Relaxed structures from a DFT study of WCl5 adsorbed on Si-terminated tetragonal WSi2(112) precovered with 14.5 Si per nm²

They can include metastable forms and reference structures, such as a clean host or a free molecule. Learned potentials proposed many of the starting structures, and made any amorphous part.

A slab (Cl5Si78W25, net moment 1.3 μB), relaxed in rev-vdW-DF2 with the first 48 atoms held:
108
Lattice="12.8777 0 0 -3.2607 9.6582 0 0 0 27.5" pbc="T T F"
Si 3.079 3.092 6
Si 9.518 3.092 6
Si -0.154 6.311 6
Si 6.285 6.311 6
Si 3.051 9.531 6
Si 9.49 9.531 6
Si 5.51 2.3 6.67
Si 11.949 2.3 6.67
Si 2.276 5.519 6.67
Si 8.715 5.519 6.67
Si -0.957 8.739 6.67
Si 5.482 8.739 6.67
W 1.479 1.485 7.322
W 7.918 1.485 7.322
W 4.685 4.705 7.322
W 11.124 4.705 7.322
W 1.451 7.924 7.322
W 7.89 7.924 7.322
Si 3.887 0.671 7.973
Si 10.326 0.671 7.973
Si 0.654 3.89 7.973
Si 7.093 3.89 7.973
Si 3.86 7.109 7.973
Si 10.299 7.109 7.973
Si 3.085 3.098 8.643
Si 9.524 3.098 8.643
Si -0.148 6.317 8.643
Si 6.29 6.317 8.643
Si 3.057 9.537 8.643
Si 9.496 9.537 8.643
W 5.493 2.283 9.294
W 11.932 2.283 9.294
W 2.26 5.503 9.294
W 8.699 5.503 9.294
W -0.973 8.722 9.294
W 5.465 8.722 9.294
Si 1.462 1.468 9.946
Si 7.901 1.468 9.946
Si 4.668 4.688 9.946
Si 11.107 4.688 9.946
Si 1.435 7.907 9.946
Si 7.874 7.907 9.946
Si 3.893 0.676 10.616
Si 10.332 0.676 10.616
Si 0.66 3.896 10.616
Si 7.099 3.896 10.616
Si 3.866 7.115 10.616
Si 10.304 7.115 10.616
W 9.486 9.536 11.239
W 3.077 3.094 11.333
W 9.515 3.081 11.265
W -0.166 6.322 11.277
W 6.287 6.317 11.339
W 3.048 9.518 11.303
Si 5.504 2.258 11.891
Si 11.913 2.302 11.887
Si 2.259 5.505 11.928
Si 8.712 5.501 11.891
Si -1.023 8.735 11.934
Si 5.474 8.716 11.918
Si 7.952 7.991 12.549
Si 1.453 1.447 12.596
Si 4.689 4.71 12.628
Si 11.1 4.691 12.646
Si 7.93 1.46 12.68
Si 1.421 7.927 12.7
W 7.133 3.862 13.186
W 0.634 3.954 13.22
W 3.879 0.7 13.258
W 10.373 0.693 13.261
W 3.857 7.122 13.292
W 10.299 7.086 13.269
Si -0.242 6.299 13.824
Si 9.567 3.115 13.851
Si 6.344 6.229 13.94
Si 3.026 9.51 13.906
Si 2.947 3.09 13.964
Si -0.37 1.763 14.288
Si 5.43 2.554 14.473
Si 8.738 5.454 14.489
Si 5.366 9.021 14.488
Si 1.97 5.913 14.591
Si -1.049 8.748 14.573
Si 8.722 8.642 14.793
Si 2.826 1.285 15.605
Si -0.474 4.014 15.657
Si 4.752 5.973 15.653
Si 9.511 1.417 15.806
Si 7.728 3.277 15.792
Si 10.828 5.953 15.858
Si 4.996 0.36 15.989
Si 0.585 0.558 16.082
Si 3.807 3.833 16.144
Si 7.167 7.196 16.098
Si 3.478 7.882 16.132
Si -0.532 7.681 16.628
Si 11.557 2.086 16.852
Si 5.662 2.481 16.943
Si 8.626 5.347 16.919
Si 5.524 8.917 16.904
Si 1.57 4.315 16.952
Si 1.596 6.655 16.954
W 0.043 0.766 18.514
Cl -1.107 8.81 18.489
Cl 1.477 2.965 18.731
Cl 8.4 8.519 18.694
Cl 11.011 2.255 19.112
Cl 0.619 0.811 20.791

A slab (Cl5Si78W25), relaxed in rev-vdW-DF2 with the first 48 atoms held:
108
Lattice="12.8777 0 0 -3.2607 9.6582 0 0 0 27.5" pbc="T T F"
Si 3.079 3.092 6
Si 9.518 3.092 6
Si -0.154 6.311 6
Si 6.285 6.311 6
Si 3.051 9.531 6
Si 9.49 9.531 6
Si 5.51 2.3 6.67
Si 11.949 2.3 6.67
Si 2.276 5.519 6.67
Si 8.715 5.519 6.67
Si -0.957 8.739 6.67
Si 5.482 8.739 6.67
W 1.479 1.485 7.322
W 7.918 1.485 7.322
W 4.685 4.705 7.322
W 11.124 4.705 7.322
W 1.451 7.924 7.322
W 7.89 7.924 7.322
Si 3.887 0.671 7.973
Si 10.326 0.671 7.973
Si 0.654 3.89 7.973
Si 7.093 3.89 7.973
Si 3.86 7.109 7.973
Si 10.299 7.109 7.973
Si 3.085 3.098 8.643
Si 9.524 3.098 8.643
Si -0.148 6.317 8.643
Si 6.29 6.317 8.643
Si 3.057 9.537 8.643
Si 9.496 9.537 8.643
W 5.493 2.283 9.294
W 11.932 2.283 9.294
W 2.26 5.503 9.294
W 8.699 5.503 9.294
W -0.973 8.722 9.294
W 5.465 8.722 9.294
Si 1.462 1.468 9.946
Si 7.901 1.468 9.946
Si 4.668 4.688 9.946
Si 11.107 4.688 9.946
Si 1.435 7.907 9.946
Si 7.874 7.907 9.946
Si 3.893 0.676 10.616
Si 10.332 0.676 10.616
Si 0.66 3.896 10.616
Si 7.099 3.896 10.616
Si 3.866 7.115 10.616
Si 10.304 7.115 10.616
W 9.487 9.536 11.243
W 9.505 3.086 11.258
W -0.15 6.322 11.297
W 6.276 6.312 11.292
W 3.051 9.52 11.316
W 3.09 3.075 11.36
Si 5.508 2.253 11.908
Si 11.916 2.297 11.889
Si 2.259 5.505 11.912
Si 8.68 5.522 11.887
Si -1.029 8.731 11.949
Si 5.494 8.671 11.988
Si 7.928 7.973 12.519
Si 1.459 1.43 12.616
Si 7.948 1.498 12.632
Si 4.724 4.729 12.583
Si 11.102 4.699 12.639
Si 1.432 7.921 12.634
W 10.385 0.677 13.214
W 0.643 3.922 13.203
W 7.128 3.901 13.222
W 10.293 7.087 13.212
W 3.89 0.639 13.342
W 3.857 7.072 13.296
Si 9.577 3.201 13.811
Si -0.167 6.256 13.876
Si 3.097 9.463 13.887
Si 3.007 3.094 13.987
Si -0.442 1.822 14.344
Si 6.024 6.032 14.36
Si 5.454 2.558 14.527
Si 2.317 5.487 14.511
Si 8.559 5.652 14.457
Si -0.841 8.498 14.562
Si 8.826 8.768 14.671
Si 5.342 9.405 14.692
Si 2.658 1.389 15.634
Si 9.857 1.731 15.64
Si -0.491 4.202 15.638
Si 7.819 3.226 15.724
Si 10.705 5.976 15.684
Si 4.918 0.156 15.791
Si 3.139 7.672 15.785
Si 7.626 7.211 16.127
Si 0.475 0.534 16.208
Si 4.006 3.282 16.442
Si 4.865 5.488 16.486
Si 1.117 5.764 16.513
Si 5.563 8.167 16.676
Si 5.968 2.03 16.89
Si 8.726 5.23 16.945
Si -1.685 8.092 16.86
Si 11.806 2.237 17
Si 0.611 8.024 16.988
W 3.894 7.117 18.175
Cl 2.239 5.242 18.379
Cl 5.723 5.422 18.568
Cl 5.378 9.187 18.589
Cl 1.871 8.526 18.765
Cl 3.871 7.025 20.554

A slab (Cl5Si78W25, net moment 0.9 μB), relaxed in rev-vdW-DF2 with the first 48 atoms held:
108
Lattice="12.8777 0 0 -3.2607 9.6582 0 0 0 27.5" pbc="T T F"
Si 3.079 3.092 6
Si 9.518 3.092 6
Si -0.154 6.311 6
Si 6.285 6.311 6
Si 3.051 9.531 6
Si 9.49 9.531 6
Si 5.51 2.3 6.67
Si 11.949 2.3 6.67
Si 2.276 5.519 6.67
Si 8.715 5.519 6.67
Si -0.957 8.739 6.67
Si 5.482 8.739 6.67
W 1.479 1.485 7.322
W 7.918 1.485 7.322
W 4.685 4.705 7.322
W 11.124 4.705 7.322
W 1.451 7.924 7.322
W 7.89 7.924 7.322
Si 3.887 0.671 7.973
Si 10.326 0.671 7.973
Si 0.654 3.89 7.973
Si 7.093 3.89 7.973
Si 3.86 7.109 7.973
Si 10.299 7.109 7.973
Si 3.085 3.098 8.643
Si 9.524 3.098 8.643
Si -0.148 6.317 8.643
Si 6.29 6.317 8.643
Si 3.057 9.537 8.643
Si 9.496 9.537 8.643
W 5.493 2.283 9.294
W 11.932 2.283 9.294
W 2.26 5.503 9.294
W 8.699 5.503 9.294
W -0.973 8.722 9.294
W 5.465 8.722 9.294
Si 1.462 1.468 9.946
Si 7.901 1.468 9.946
Si 4.668 4.688 9.946
Si 11.107 4.688 9.946
Si 1.435 7.907 9.946
Si 7.874 7.907 9.946
Si 3.893 0.676 10.616
Si 10.332 0.676 10.616
Si 0.66 3.896 10.616
Si 7.099 3.896 10.616
Si 3.866 7.115 10.616
Si 10.304 7.115 10.616
W 9.496 9.533 11.239
W 3.082 3.082 11.285
W 9.506 3.086 11.263
W -0.158 6.329 11.302
W 6.288 6.308 11.327
W 3.032 9.517 11.304
Si 5.492 2.254 11.89
Si 11.929 2.288 11.892
Si 2.267 5.492 11.924
Si 8.714 5.496 11.89
Si -1.018 8.736 11.94
Si 5.474 8.722 11.903
Si 1.463 1.481 12.576
Si 4.667 4.701 12.626
Si 7.96 8.002 12.553
Si 7.929 1.464 12.709
Si 11.105 4.682 12.658
Si 1.424 7.94 12.699
W 10.373 0.707 13.208
W 0.653 3.925 13.189
W 7.118 3.863 13.224
W 3.865 0.709 13.345
W 3.867 7.125 13.308
W 10.303 7.095 13.267
Si 9.576 3.123 13.846
Si -0.219 6.277 13.878
Si 6.355 6.258 13.89
Si 3.089 9.547 13.895
Si 2.855 3.021 14.109
Si -0.52 1.91 14.399
Si 5.285 2.634 14.408
Si 8.689 5.512 14.493
Si 2.058 5.737 14.548
Si -1.078 8.806 14.539
Si 5.482 9.031 14.467
Si 8.795 8.73 14.796
Si -0.412 4.117 15.671
Si 4.872 6.083 15.696
Si 9.687 1.499 15.799
Si 7.779 3.278 15.832
Si 10.826 5.95 15.801
Si 5.01 0.385 15.854
Si 2.667 1.36 15.949
Si 3.533 8.03 15.921
Si 7.199 7.25 16.05
Si 0.374 0.659 16.145
Si 3.881 4.01 16.186
Si -0.533 7.638 16.493
Si 1.703 4.802 16.788
Si 5.605 2.533 16.871
Si 8.649 5.389 16.912
Si 5.569 9 16.875
Si 11.675 2.255 17.017
Si 1.685 7.095 17.056
W 4.004 0.766 18.235
Cl -1.144 8.737 18.324
Cl 2.342 2.461 18.616
Cl 2.084 8.322 18.866
Cl 6 2.039 19.068
Cl 3.72 0.56 20.597

A slab (Si78W24), relaxed in rev-vdW-DF2 with the first 48 atoms held:
102
Lattice="12.8777 0 0 -3.2607 9.6582 0 0 0 27.5" pbc="T T F"
Si 3.079 3.092 6
Si 9.518 3.092 6
Si -0.154 6.311 6
Si 6.285 6.311 6
Si 3.051 9.531 6
Si 9.49 9.531 6
Si 5.51 2.3 6.67
Si 11.949 2.3 6.67
Si 2.276 5.519 6.67
Si 8.715 5.519 6.67
Si -0.957 8.739 6.67
Si 5.482 8.739 6.67
W 1.479 1.485 7.322
W 7.918 1.485 7.322
W 4.685 4.705 7.322
W 11.124 4.705 7.322
W 1.451 7.924 7.322
W 7.89 7.924 7.322
Si 3.887 0.671 7.973
Si 10.326 0.671 7.973
Si 0.654 3.89 7.973
Si 7.093 3.89 7.973
Si 3.86 7.109 7.973
Si 10.299 7.109 7.973
Si 3.085 3.098 8.643
Si 9.524 3.098 8.643
Si -0.148 6.317 8.643
Si 6.29 6.317 8.643
Si 3.057 9.537 8.643
Si 9.496 9.537 8.643
W 5.493 2.283 9.294
W 11.932 2.283 9.294
W 2.26 5.503 9.294
W 8.699 5.503 9.294
W -0.973 8.722 9.294
W 5.465 8.722 9.294
Si 1.462 1.468 9.946
Si 7.901 1.468 9.946
Si 4.668 4.688 9.946
Si 11.107 4.688 9.946
Si 1.435 7.907 9.946
Si 7.874 7.907 9.946
Si 3.893 0.676 10.616
Si 10.332 0.676 10.616
Si 0.66 3.896 10.616
Si 7.099 3.896 10.616
Si 3.866 7.115 10.616
Si 10.304 7.115 10.616
W 9.487 9.532 11.236
W 3.085 3.093 11.331
W 9.516 3.084 11.258
W -0.158 6.323 11.274
W 6.281 6.318 11.335
W 3.045 9.515 11.306
Si 5.512 2.258 11.897
Si 11.926 2.279 11.914
Si 2.258 5.501 11.918
Si 8.716 5.508 11.891
Si -1.03 8.748 11.933
Si 5.47 8.713 11.921
Si 1.438 1.462 12.598
Si 4.696 4.712 12.625
Si 11.102 4.68 12.648
Si 7.954 7.994 12.567
Si 7.928 1.461 12.683
Si 1.422 7.932 12.679
W 10.365 0.701 13.232
W 0.649 3.912 13.2
W 7.142 3.874 13.189
W 10.321 7.096 13.246
W 3.87 0.709 13.254
W 3.834 7.116 13.32
Si -0.203 6.253 13.812
Si 9.566 3.118 13.85
Si 6.337 6.226 13.947
Si 3.015 9.519 13.934
Si 2.975 3.076 13.975
Si -0.499 1.838 14.467
Si 5.437 2.58 14.485
Si 8.746 5.498 14.486
Si -0.822 8.559 14.53
Si 5.385 9.058 14.487
Si 2.07 5.703 14.582
Si 8.84 8.757 14.77
Si 2.677 1.25 15.593
Si -0.477 4.119 15.653
Si 4.781 6.012 15.716
Si 9.669 1.468 15.801
Si 7.778 3.295 15.791
Si -2.036 6.095 15.839
Si 4.926 0.452 15.975
Si 7.205 7.252 16.034
Si 3.435 7.935 16.06
Si 3.804 3.849 16.174
Si 0.474 0.529 16.312
Si 1.322 7.011 16.748
Si 1.586 4.719 16.824
Si 5.694 2.514 16.949
Si 8.65 5.399 16.907
Si -0.862 8.048 16.887
Si 5.533 8.959 16.884
Si 11.704 2.214 16.981
